Relaxed structures from a DFT study of an O vacancy holding one H in amorphous InGaZnO4

They can include metastable forms and reference structures, such as a clean host or a free molecule. Learned potentials proposed many of the starting structures, and made any amorphous part.

A periodic cell (Ga24HIn24O95Zn24, charge +1), relaxed in r2SCAN:
168
Lattice="12.747 0 0 0 12.747 0 0 0 12.747" pbc="T T T"
O 2.611 4.331 0.034
O 6.814 2.948 0.117
In 7.038 10.142 0.122
In 8.7 1.827 0.164
O 9.914 3.487 0.213
O 3.799 7.002 0.232
O 6.781 5.755 0.279
O 10.402 6.962 0.303
O 8.255 12.33 0.281
Zn 5.096 2.049 0.488
O 5.972 8.372 0.541
Ga 10.003 11.515 0.55
In 3.351 11.628 0.646
O 11.275 0.108 0.694
O 9.06 9.686 0.682
In 0.232 3.218 0.784
O 0.981 6.698 1.112
O 1.523 12.619 1.134
Zn 3.868 8.713 1.291
O 12.544 10.295 1.404
O 3.988 0.818 1.504
Zn 6.976 7.154 1.638
Zn 3.402 4.034 1.778
Zn 6.698 4.33 1.759
Zn 10.181 4.054 1.994
Ga 10.337 6.985 2.122
O 1.807 2.953 2.229
O 5.11 3.26 2.203
Zn 12.444 12.207 2.153
O 8.258 1.688 2.325
O 11.623 2.757 2.335
O 7.001 10.368 2.339
Ga 2.195 1.124 2.37
O 3.865 10.466 2.413
In 7.734 12.458 2.385
O 11.289 5.538 2.637
O 9.604 11.522 2.57
O 8.532 7.336 2.699
O 8.361 4.547 2.802
In 8.94 9.444 2.859
O 3.419 7.819 2.988
O 10.903 8.512 2.959
In 1.496 6.849 3.1
Ga 12.397 9.544 3.064
Zn 5.09 1.561 3.226
O 6.165 6.123 3.158
Ga 5.456 10.648 3.317
O 3.017 5.193 3.391
O 0.569 0.842 3.454
O 5.956 12.467 3.603
Ga 4.446 6.449 3.68
O 1.096 8.809 3.947
O 12.009 11.127 3.927
O 3.243 1.493 3.98
Ga 11.905 2.143 4.045
In 8.346 2.866 4.095
Ga 7.966 5.999 4.149
Zn 2.962 9.623 4.154
In 2.294 3.444 4.517
In 10.11 11.694 4.644
In 11.404 5.274 4.7
O 5.091 9.554 4.72
O 10.258 3.378 4.793
H 8.226 12.636 4.773
O 6.576 1.973 4.896
O 0.521 6.28 4.87
O 8.962 9.855 4.884
Zn 0.456 12.314 4.888
O 0.257 3.416 5.001
O 9.656 6.407 4.97
O 2.365 11.483 5.007
O 11.093 0.815 5.077
Ga 6.65 0.153 5.434
Ga 3.22 0.325 5.417
O 7.512 4.552 5.396
O 4.459 6.9 5.449
O 3.949 3.583 5.795
O 7.332 7.225 5.802
Ga 5.726 8.23 5.849
Zn 5.849 3.528 5.863
O 4.863 12.626 6.046
In 0.567 7.919 6.139
In 9.496 8.19 6.09
O 11.542 8.948 6.115
O 2.214 1.304 6.604
Zn 3.758 5.508 6.551
O 2.252 9.066 6.63
Zn 9.714 3.812 6.694
Zn 1.838 10.892 6.835
O 10.133 11.674 6.761
O 0.154 12.033 6.79
O 11.449 4.926 6.865
Ga 0.215 3.824 6.984
O 1.937 4.517 7.008
Ga 7.299 5.69 7.041
Zn 11.72 10.514 7.156
O 7.126 12.22 7.155
In 10.885 0.85 7.275
O 5.627 4.914 7.346
O 5.532 8.868 7.547
O 9.295 2.105 7.564
O 12.537 2.127 7.576
Ga 8.603 11.301 7.735
In 3.158 2.834 7.807
O 8.417 9.464 7.827
Ga 1.031 0.598 7.987
O 8.632 4.77 7.997
O 10.148 7.225 7.982
In 5.183 12.338 8.077
O 3.46 6.772 8.19
O 0.335 7.172 8.266
In 3.601 8.879 8.257
O 4.749 1.64 8.379
Ga 11.592 5.973 8.502
O 2.198 11.903 8.452
O 7.006 6.779 8.752
Zn 9.986 8.957 8.944
O 0.148 4.479 8.966
In 1.829 5.709 9.05
O 11.656 9.947 9.049
O 11.976 0.304 9.216
In 5.11 5.855 9.177
O 4.588 10.69 9.227
O 1.791 1.82 9.305
In 6.822 8.871 9.301
O 9.396 11.751 9.333
In 8.724 2.843 9.448
O 3.443 4.304 9.361
In 8.901 6.292 9.572
Zn 0.265 8.546 9.731
O 2.138 9.339 9.759
In 12.582 2.511 9.893
Ga 5.538 1.901 10.025
O 6.681 3.285 9.95
Ga 11.254 11.53 10.049
O 6.094 0.13 10.083
Ga 2.057 11.182 10.14
O 10.686 3.128 10.171
O 10.895 5.989 10.258
O 8.834 8.277 10.418
O 5.063 7.874 10.503
Zn 8.065 12.287 10.642
O 6.939 10.451 10.747
O 8.591 1.354 10.922
O 8.618 4.734 10.942
O 1.964 6.707 10.92
Ga 5.169 11.431 10.857
Zn 2.524 1.304 11.054
O 0.465 11.34 11.109
Zn 3.682 4.016 11.235
O 5.289 5.218 11.152
Zn 3.156 8.35 11.22
O 3.231 12.184 11.197
O 4.286 2.154 11.416
Ga 10.543 4.454 11.466
Ga 6.94 4.33 11.605
O 12.34 8.386 11.558
O 10.522 10.838 11.613
O 0.718 1.902 11.851
In 10.23 8.725 11.933
Ga 5.454 6.886 12.14
O 12.301 4.664 12.229
Zn 0.13 0.079 12.342
Zn 12.257 6.599 12.45
Zn 0.649 9.767 12.543
Ga 2.22 6.118 12.644
O 2.655 9.64 12.662
O 5.311 11.324 12.679

A periodic cell (Ga24HIn24O95Zn24, charge +1), relaxed in HSE06:
168
Lattice="12.747 0 0 0 12.747 0 0 0 12.747" pbc="T T T"
O 2.665 4.349 0.026
O 6.807 2.954 0.106
In 7.027 10.146 0.125
In 8.673 1.836 0.168
O 9.892 3.482 0.213
O 3.793 7.034 0.175
O 6.762 5.752 0.273
O 10.4 6.997 0.324
O 8.254 12.352 0.307
Zn 5.08 2.053 0.477
O 5.982 8.371 0.535
Ga 9.988 11.53 0.54
In 3.357 11.626 0.642
O 11.288 0.082 0.703
O 9.049 9.708 0.675
In 0.21 3.197 0.78
O 1 6.672 1.129
O 1.54 12.621 1.127
Zn 3.873 8.714 1.281
O 12.592 10.28 1.43
O 3.989 0.809 1.511
Zn 6.97 7.14 1.638
Zn 6.691 4.322 1.748
Zn 3.383 4.032 1.794
Zn 10.175 4.056 1.989
Ga 10.319 6.998 2.139
Zn 12.462 12.184 2.15
O 1.791 2.943 2.198
O 5.101 3.251 2.187
O 8.244 1.697 2.332
O 11.62 2.76 2.336
O 7.008 10.382 2.338
Ga 2.193 1.128 2.363
O 3.884 10.467 2.412
In 7.752 12.466 2.405
O 9.605 11.524 2.579
O 11.255 5.545 2.653
O 8.521 7.356 2.704
O 8.344 4.553 2.806
In 8.94 9.457 2.855
O 3.418 7.797 2.967
O 10.896 8.527 2.954
In 1.5 6.846 3.112
Ga 12.399 9.537 3.08
Zn 5.078 1.553 3.216
O 6.154 6.129 3.166
Ga 5.47 10.649 3.322
O 0.571 0.835 3.445
O 3.009 5.183 3.418
O 5.969 12.468 3.608
Ga 4.44 6.448 3.692
O 1.107 8.802 3.947
O 12.011 11.119 3.937
O 3.232 1.507 3.985
Ga 11.921 2.137 4.036
In 8.342 2.88 4.092
Zn 2.961 9.639 4.115
Ga 7.952 6.005 4.153
In 2.302 3.445 4.549
In 10.121 11.694 4.643
In 11.384 5.277 4.705
O 5.098 9.549 4.715
O 10.244 3.386 4.797
H 8.236 12.637 4.76
O 6.597 1.98 4.908
O 0.49 6.3 4.861
O 8.987 9.852 4.877
Zn 0.464 12.309 4.882
O 0.27 3.402 4.997
O 9.646 6.419 4.965
O 2.377 11.495 5.012
O 11.092 0.821 5.068
Ga 6.652 0.166 5.432
Ga 3.225 0.337 5.422
O 7.507 4.562 5.397
O 4.449 6.904 5.453
O 3.954 3.576 5.818
O 7.324 7.229 5.806
Zn 5.857 3.53 5.879
Ga 5.719 8.229 5.856
O 4.867 12.644 6.049
In 9.509 8.192 6.08
O 11.549 8.941 6.132
In 0.562 7.912 6.154
O 2.222 1.3 6.618
Zn 3.765 5.506 6.569
Zn 9.709 3.811 6.703
O 2.219 9.063 6.673
Zn 1.843 10.9 6.831
O 10.13 11.688 6.754
O 0.153 12.033 6.781
O 11.455 4.919 6.859
Ga 0.215 3.816 6.981
O 1.936 4.5 6.998
Ga 7.306 5.7 7.041
O 7.129 12.22 7.144
Zn 11.712 10.521 7.159
In 10.892 0.853 7.258
O 5.633 4.938 7.356
O 9.321 2.107 7.592
O 12.537 2.121 7.572
O 5.519 8.85 7.56
Ga 8.604 11.3 7.722
In 3.153 2.829 7.82
O 8.415 9.469 7.823
Ga 1.024 0.59 7.987
O 8.629 4.778 7.995
O 10.148 7.217 7.971
In 5.2 12.35 8.07
O 3.449 6.775 8.205
O 0.333 7.158 8.27
In 3.594 8.878 8.261
O 4.743 1.636 8.387
Ga 11.593 5.964 8.495
O 2.168 11.896 8.462
O 7.022 6.787 8.757
Zn 9.984 8.943 8.933
O 0.154 4.467 8.958
O 11.649 9.944 9.049
In 1.824 5.7 9.056
O 11.967 0.296 9.204
In 5.114 5.891 9.167
O 4.579 10.716 9.203
O 1.781 1.818 9.303
O 3.44 4.312 9.347
In 6.834 8.864 9.295
O 9.387 11.743 9.324
In 8.743 2.825 9.466
In 8.909 6.285 9.566
Zn 0.268 8.541 9.74
O 2.15 9.336 9.77
In 12.58 2.501 9.879
Ga 5.546 1.894 10.022
O 6.708 3.256 9.955
Ga 11.24 11.526 10.037
O 6.098 0.124 10.078
Ga 2.056 11.178 10.146
O 10.697 3.109 10.19
O 10.89 5.961 10.24
O 8.857 8.265 10.418
O 5.079 7.877 10.491
Zn 8.061 12.29 10.627
O 6.929 10.434 10.746
Ga 5.168 11.423 10.841
O 8.601 1.346 10.938
O 8.623 4.735 10.937
O 1.94 6.693 10.92
Zn 2.524 1.302 11.046
O 5.32 5.229 11.116
O 0.468 11.336 11.11
Zn 3.715 4.029 11.218
Zn 3.151 8.337 11.227
O 3.23 12.182 11.195
O 4.288 2.157 11.402
Ga 10.545 4.442 11.467
Ga 6.948 4.328 11.59
O 12.328 8.388 11.566
O 10.515 10.846 11.609
O 0.705 1.906 11.845
In 10.225 8.737 11.938
Ga 5.464 6.893 12.124
Zn 0.135 0.076 12.341
O 12.28 4.665 12.265
Zn 12.249 6.606 12.491
Zn 0.65 9.771 12.542
Ga 2.224 6.112 12.639
O 2.661 9.653 12.666
O 5.305 11.315 12.66

A periodic cell (Ga24HIn24O95Zn24, charge -1), relaxed in r2SCAN:
168
Lattice="12.747 0 0 0 12.747 0 0 0 12.747" pbc="T T T"
In 8.271 1.887 0.057
O 2.603 4.316 0.068
O 9.765 3.294 0.234
O 6.719 3.45 0.185
O 3.735 7.116 0.184
In 7.01 10.207 0.181
O 10.422 6.856 0.282
Ga 10.135 11.828 0.349
O 11.492 0.279 0.582
Zn 5.282 1.954 0.577
O 8.754 9.222 0.643
O 5.816 8.51 0.691
In 3.346 11.636 0.657
In 0.259 3.131 0.814
O 0.954 6.631 1.12
O 1.519 12.604 1.153
Zn 3.89 8.777 1.332
Zn 7.125 7.228 1.441
O 3.919 0.806 1.496
O 12.638 10.327 1.509
O 6.919 1.203 1.596
Zn 3.416 3.978 1.776
Zn 10.171 3.931 1.987
Zn 6.618 4.28 2.003
Ga 10.345 6.928 2.095
O 9.712 11.447 2.114
Zn 12.417 12.219 2.147
O 1.818 2.916 2.267
Ga 2.194 1.08 2.405
O 11.672 2.742 2.399
O 5.047 3.208 2.358
O 7.069 10.538 2.361
O 3.895 10.53 2.467
O 11.245 5.463 2.643
O 8.547 7.288 2.714
In 9.013 9.486 2.747
O 8.381 4.492 2.824
In 7.937 12.569 2.756
O 6.146 6.08 2.931
O 10.939 8.469 2.885
H 9.061 1.818 2.961
O 3.406 7.843 3.002
Zn 5.121 1.345 3.06
In 1.5 6.888 3.09
Ga 12.351 9.589 3.155
Ga 5.52 10.655 3.342
O 3.024 5.205 3.365
O 0.576 0.795 3.487
Ga 4.472 6.448 3.6
O 5.915 12.433 3.857
O 3.273 1.433 3.993
O 1.088 8.846 3.999
O 11.811 11.151 3.983
Ga 11.976 2.162 4.125
Ga 8.044 6.001 4.099
Zn 2.962 9.676 4.121
In 8.492 2.887 4.274
In 2.394 3.412 4.476
In 9.871 11.859 4.649
In 11.475 5.307 4.706
O 5.117 9.521 4.704
O 9.001 9.796 4.798
O 10.42 3.44 4.912
O 0.574 6.3 4.878
Zn 0.309 12.292 4.941
O 0.383 3.412 5.044
O 9.704 6.384 5.001
O 2.309 11.445 5.039
O 11.21 0.842 5.199
O 6.816 1.923 5.17
O 7.529 4.586 5.34
Ga 3.139 0.297 5.429
O 4.548 6.837 5.388
Ga 6.492 0.155 5.594
O 3.982 3.548 5.815
O 7.367 7.233 5.786
Ga 5.74 8.223 5.848
Zn 5.888 3.462 5.866
In 9.538 8.2 6.051
O 11.595 8.907 6.123
In 0.643 7.915 6.189
O 4.734 12.669 6.207
Zn 3.805 5.502 6.546
O 2.206 1.328 6.634
Zn 9.894 3.849 6.772
O 2.327 9.005 6.764
O 10.115 11.691 6.786
O 11.58 4.96 6.9
Zn 1.888 10.835 6.885
O 0.196 11.985 6.854
Ga 0.313 3.804 7.004
Ga 7.338 5.711 6.991
O 2.017 4.526 7.102
Zn 11.695 10.514 7.101
O 7.089 12.172 7.193
O 5.694 4.883 7.251
In 10.889 0.846 7.375
O 5.578 8.859 7.546
O 12.55 2.14 7.638
O 9.329 2.164 7.598
O 8.46 9.488 7.843
Ga 8.608 11.328 7.803
In 3.242 2.787 7.851
Ga 1.049 0.592 8.011
O 8.686 4.812 7.96
O 10.203 7.211 7.981
In 5.066 12.382 8.2
O 3.604 6.644 8.262
O 0.402 7.151 8.309
In 3.701 8.75 8.416
O 4.928 1.739 8.477
Ga 11.669 5.966 8.541
O 2.264 11.929 8.456
O 7.007 6.721 8.806
Zn 10.045 8.948 8.911
O 0.197 4.448 9.034
O 11.681 9.957 9.029
In 1.91 5.659 9.106
In 5.228 5.495 9.194
O 12.014 0.294 9.254
O 1.844 1.795 9.316
In 6.853 8.829 9.303
O 4.487 10.662 9.251
In 8.649 3.053 9.377
O 9.41 11.892 9.38
O 3.449 4.192 9.466
In 8.958 6.323 9.586
Zn 0.263 8.526 9.767
O 2.107 9.317 9.784
In 12.617 2.517 9.939
O 6.489 3.735 9.865
O 6.024 0.024 10.079
Ga 5.859 1.953 10.128
Ga 2.104 11.162 10.127
Ga 11.343 11.493 10.092
O 10.63 2.934 10.254
O 10.934 5.898 10.265
O 8.9 8.291 10.364
O 4.957 8.142 10.485
Zn 8.004 12.351 10.618
O 7.776 1.682 10.722
O 6.923 10.378 10.757
O 8.676 4.694 10.901
Ga 5.175 11.308 10.863
Zn 2.711 1.338 11.01
O 1.842 6.685 10.962
O 0.478 11.32 11.075
O 3.213 12.182 11.217
O 5.115 5.402 11.289
Zn 3.026 8.379 11.309
Zn 3.794 3.947 11.356
O 4.501 2.12 11.488
Ga 10.494 4.309 11.517
Ga 6.922 4.694 11.605
O 12.305 8.376 11.586
O 10.605 10.761 11.658
O 0.865 1.952 11.836
Ga 5.413 7.173 12.047
In 10.171 8.669 11.99
Zn 0.346 0.103 12.282
O 12.198 4.551 12.302
Zn 12.259 6.523 12.38
O 7.085 6.388 12.455
Zn 0.582 9.774 12.589
O 8.48 12.48 12.55
Ga 2.238 6.102 12.668
O 2.59 9.692 12.729
O 5.295 11.342 12.676

A periodic cell (Ga24HIn24O95Zn24, charge -1), relaxed in HSE06:
168
Lattice="12.747 0 0 0 12.747 0 0 0 12.747" pbc="T T T"
In 8.273 1.901 0.046
O 2.637 4.327 0.06
O 9.752 3.306 0.232
O 6.721 3.446 0.174
O 3.733 7.118 0.163
In 6.984 10.168 0.176
O 10.418 6.891 0.301
Ga 10.139 11.843 0.339
O 11.505 0.275 0.587
Zn 5.287 1.946 0.575
O 8.745 9.241 0.634
In 3.354 11.625 0.649
O 5.806 8.493 0.701
In 0.246 3.116 0.808
O 0.973 6.618 1.137
O 1.539 12.6 1.144
Zn 3.879 8.765 1.331
O 3.927 0.783 1.499
Zn 7.092 7.204 1.467
O 12.655 10.325 1.524
O 6.944 1.201 1.595
Zn 3.402 3.976 1.785
Zn 10.167 3.932 1.989
Zn 6.613 4.266 2.002
Ga 10.318 6.944 2.111
O 9.699 11.449 2.09
Zn 12.429 12.215 2.141
O 1.812 2.901 2.245
O 5.04 3.19 2.336
Ga 2.199 1.076 2.396
O 11.681 2.757 2.401
O 7.062 10.545 2.35
O 3.907 10.525 2.465
O 11.211 5.48 2.659
O 8.527 7.301 2.727
In 9.005 9.504 2.736
In 7.943 12.564 2.75
O 8.368 4.497 2.836
O 6.123 6.065 2.939
O 10.921 8.488 2.878
Zn 5.117 1.327 3.048
H 9.08 1.845 2.963
O 3.393 7.825 2.999
In 1.494 6.889 3.103
Ga 12.338 9.593 3.161
Ga 5.526 10.651 3.347
O 3.013 5.194 3.384
O 0.581 0.792 3.478
Ga 4.457 6.44 3.612
O 5.923 12.428 3.865
O 3.266 1.433 3.993
O 1.079 8.845 3.989
O 11.799 11.155 3.986
Ga 11.992 2.166 4.117
Ga 8.043 6.002 4.108
Zn 2.946 9.692 4.092
In 8.502 2.896 4.277
In 2.406 3.399 4.483
In 9.869 11.87 4.643
In 11.457 5.318 4.71
O 5.13 9.512 4.7
O 9.013 9.797 4.786
O 10.421 3.455 4.918
O 0.544 6.322 4.875
Zn 0.302 12.296 4.935
O 0.406 3.4 5.043
O 9.7 6.402 5.004
O 2.321 11.453 5.045
O 11.214 0.858 5.193
O 6.843 1.929 5.184
O 7.538 4.59 5.346
Ga 3.146 0.304 5.436
O 4.537 6.836 5.393
Ga 6.494 0.169 5.59
O 3.982 3.538 5.825
O 7.359 7.229 5.79
Zn 5.894 3.465 5.87
Ga 5.735 8.216 5.851
In 9.545 8.211 6.038
O 11.595 8.909 6.141
In 0.629 7.912 6.205
O 4.743 12.691 6.214
O 2.214 1.32 6.648
Zn 3.806 5.5 6.56
Zn 9.899 3.853 6.782
O 2.296 8.998 6.794
O 10.108 11.713 6.776
O 0.193 11.986 6.843
O 11.591 4.955 6.899
Zn 1.89 10.839 6.882
Ga 0.321 3.801 6.999
Ga 7.344 5.715 6.993
O 2.022 4.517 7.109
Zn 11.683 10.528 7.107
O 5.7 4.894 7.249
O 7.098 12.173 7.176
In 10.898 0.857 7.359
O 12.555 2.14 7.637
O 9.355 2.172 7.622
O 5.568 8.838 7.554
O 8.458 9.491 7.839
Ga 8.612 11.328 7.795
In 3.237 2.777 7.859
Ga 1.043 0.584 8.012
O 8.683 4.811 7.965
O 10.202 7.203 7.971
In 5.104 12.39 8.195
O 3.603 6.643 8.284
O 0.4 7.141 8.314
In 3.696 8.747 8.417
O 4.917 1.729 8.492
Ga 11.673 5.959 8.539
O 2.229 11.916 8.466
O 7.014 6.72 8.813
Zn 10.041 8.936 8.902
O 0.206 4.443 9.034
O 11.673 9.953 9.028
In 1.913 5.651 9.113
O 12.002 0.287 9.237
In 5.235 5.487 9.184
O 4.493 10.681 9.222
O 1.836 1.791 9.315
In 6.854 8.817 9.297
In 8.663 3.06 9.386
O 9.404 11.875 9.375
O 3.452 4.19 9.455
In 8.965 6.319 9.578
Zn 0.269 8.522 9.778
O 2.119 9.317 9.793
In 12.617 2.516 9.926
O 6.491 3.736 9.86
O 6.04 0.019 10.078
Ga 5.865 1.955 10.128
Ga 2.094 11.16 10.133
Ga 11.336 11.488 10.082
O 10.925 5.876 10.248
O 10.641 2.932 10.265
O 8.914 8.277 10.364
O 4.969 8.159 10.494
Zn 8.016 12.364 10.618
O 7.774 1.7 10.711
O 6.92 10.354 10.753
Ga 5.188 11.294 10.841
O 8.676 4.7 10.895
Zn 2.719 1.328 10.997
O 1.839 6.675 10.96
O 0.473 11.323 11.074
O 3.208 12.174 11.215
Zn 3.817 3.952 11.346
O 5.13 5.412 11.263
Zn 3.031 8.375 11.312
O 4.506 2.119 11.482
Ga 10.499 4.309 11.515
Ga 6.926 4.693 11.6
O 12.295 8.378 11.595
O 10.606 10.766 11.656
O 0.849 1.961 11.828
Ga 5.414 7.169 12.04
In 10.162 8.681 11.991
Zn 0.353 0.108 12.283
O 12.183 4.56 12.335
Zn 12.251 6.536 12.434
O 7.065 6.37 12.479
O 8.516 12.533 12.526
Zn 0.576 9.78 12.593
Ga 2.24 6.097 12.663
O 2.588 9.693 12.734
O 5.289 11.313 12.653

A periodic cell (Ga24HIn24O95Zn24, charge +1), relaxed in r2SCAN:
168
Lattice="12.747 0 0 0 12.747 0 0 0 12.747" pbc="T T T"
O 2.549 4.302 0.047
In 8.739 1.835 0.115
O 6.829 2.932 0.098
In 7.027 10.092 0.071
O 9.915 3.516 0.229
O 8.268 12.329 0.19
O 6.806 5.744 0.297
O 10.42 6.959 0.327
O 3.85 6.842 0.44
Zn 5.117 2.037 0.485
Ga 10.011 11.517 0.495
O 11.273 0.135 0.649
O 5.932 8.354 0.59
O 9.03 9.63 0.606
In 3.384 11.619 0.65
In 0.333 3.258 0.775
O 0.992 6.727 1.131
O 1.56 12.604 1.133
Zn 3.916 8.665 1.319
O 4.026 0.798 1.51
O 12.528 10.351 1.464
Zn 6.744 4.281 1.745
Zn 6.954 7.127 1.68
Zn 3.448 4.091 1.77
Zn 10.215 4.051 2.012
Ga 10.314 6.978 2.145
O 5.125 3.261 2.188
O 7.016 10.395 2.239
Zn 12.396 12.268 2.162
O 8.285 1.695 2.251
O 11.7 2.796 2.318
O 1.875 2.96 2.259
In 7.756 12.462 2.312
Ga 2.221 1.113 2.373
O 9.625 11.463 2.445
O 3.917 10.488 2.506
O 11.312 5.558 2.646
O 8.519 7.318 2.722
O 8.366 4.509 2.832
In 8.921 9.456 2.775
O 10.825 8.529 2.991
In 1.482 6.923 3.116
O 3.398 7.937 3.088
Ga 12.229 9.66 3.141
Zn 5.113 1.552 3.226
O 6.157 6.13 3.22
O 0.582 0.842 3.425
O 3.026 5.264 3.373
Ga 5.544 10.597 3.358
O 6.008 12.439 3.602
Ga 4.437 6.518 3.706
O 0.965 8.881 3.926
Zn 2.638 9.861 3.886
O 3.266 1.481 3.982
Ga 11.972 2.22 4.042
O 11.776 11.224 4
In 8.38 2.78 4.092
Ga 7.972 5.934 4.169
In 2.34 3.469 4.464
In 9.836 12.162 4.568
In 11.453 5.276 4.704
O 10.301 3.382 4.755
O 5.982 9.577 4.772
O 6.548 1.942 4.862
O 0.544 6.327 4.888
O 8.756 9.7 4.891
Zn 0.283 12.388 4.928
O 0.318 3.472 5.006
O 9.675 6.35 4.963
H 7.777 9.766 5.018
O 2.269 11.506 4.991
O 11.271 0.912 5.163
Ga 6.639 0.118 5.399
Ga 3.192 0.315 5.41
O 7.545 4.479 5.431
O 4.477 6.967 5.479
Zn 5.848 3.51 5.838
O 3.951 3.626 5.776
O 7.394 7.122 5.907
Ga 5.827 8.175 5.917
O 4.833 12.562 6.018
O 11.479 8.897 6.092
In 0.538 7.917 6.205
In 9.494 8.06 6.15
O 2.225 1.315 6.609
Zn 3.776 5.54 6.564
Zn 9.744 3.799 6.666
O 2.193 9.077 6.692
O 10.095 11.706 6.673
Zn 1.782 10.901 6.835
O 0.129 12.038 6.842
O 11.479 4.929 6.879
Ga 0.25 3.833 7
Zn 11.636 10.523 7.039
O 1.961 4.548 7.058
Ga 7.31 5.602 7.092
O 7.131 12.202 7.108
In 10.914 0.837 7.351
O 5.616 4.888 7.37
O 9.327 2.107 7.558
O 12.565 2.148 7.617
O 5.538 8.831 7.594
Ga 8.617 11.302 7.712
In 3.176 2.853 7.808
O 8.435 9.453 7.801
Ga 1.057 0.618 7.998
O 8.68 4.746 8.026
O 10.167 7.199 8.028
In 5.181 12.339 8.053
O 3.474 6.779 8.216
O 0.334 7.178 8.31
In 3.592 8.886 8.259
O 4.772 1.649 8.351
O 2.21 11.914 8.448
Ga 11.611 5.949 8.548
O 7.003 6.74 8.81
Zn 10.001 8.97 8.939
O 0.166 4.497 9.006
O 11.668 9.963 8.994
In 1.848 5.724 9.086
In 5.104 5.835 9.217
O 4.57 10.696 9.207
O 11.991 0.32 9.259
O 1.821 1.829 9.316
In 6.839 8.844 9.31
O 9.412 11.754 9.308
In 8.746 2.872 9.432
O 3.448 4.301 9.39
In 8.911 6.286 9.605
Zn 0.26 8.59 9.74
O 2.143 9.348 9.783
In 12.61 2.526 9.919
O 6.683 3.304 9.932
Ga 5.556 1.906 10.007
Ga 11.279 11.52 10.037
O 6.1 0.127 10.062
Ga 2.058 11.193 10.133
O 10.709 3.139 10.189
O 10.904 6.002 10.302
O 8.843 8.283 10.402
O 5.044 7.853 10.585
Zn 8.082 12.293 10.639
O 6.931 10.439 10.711
Ga 5.168 11.43 10.831
O 8.6 1.371 10.876
O 8.626 4.724 10.953
O 2.052 6.718 10.965
Zn 2.549 1.292 11.058
O 0.482 11.325 11.128
O 5.271 5.187 11.195
Zn 3.17 8.386 11.229
O 3.24 12.17 11.201
Zn 3.661 3.993 11.264
O 4.307 2.142 11.411
Ga 10.564 4.459 11.49
Ga 6.943 4.322 11.603
O 12.369 8.395 11.581
O 10.547 10.811 11.588
O 0.76 1.904 11.861
In 10.247 8.694 11.918
O 12.33 4.676 12.234
Ga 5.43 6.839 12.2
Zn 0.156 0.085 12.347
Zn 12.272 6.604 12.484
Zn 0.644 9.778 12.609
Ga 2.241 6.119 12.686
O 2.676 9.594 12.742
O 5.306 11.283 12.651
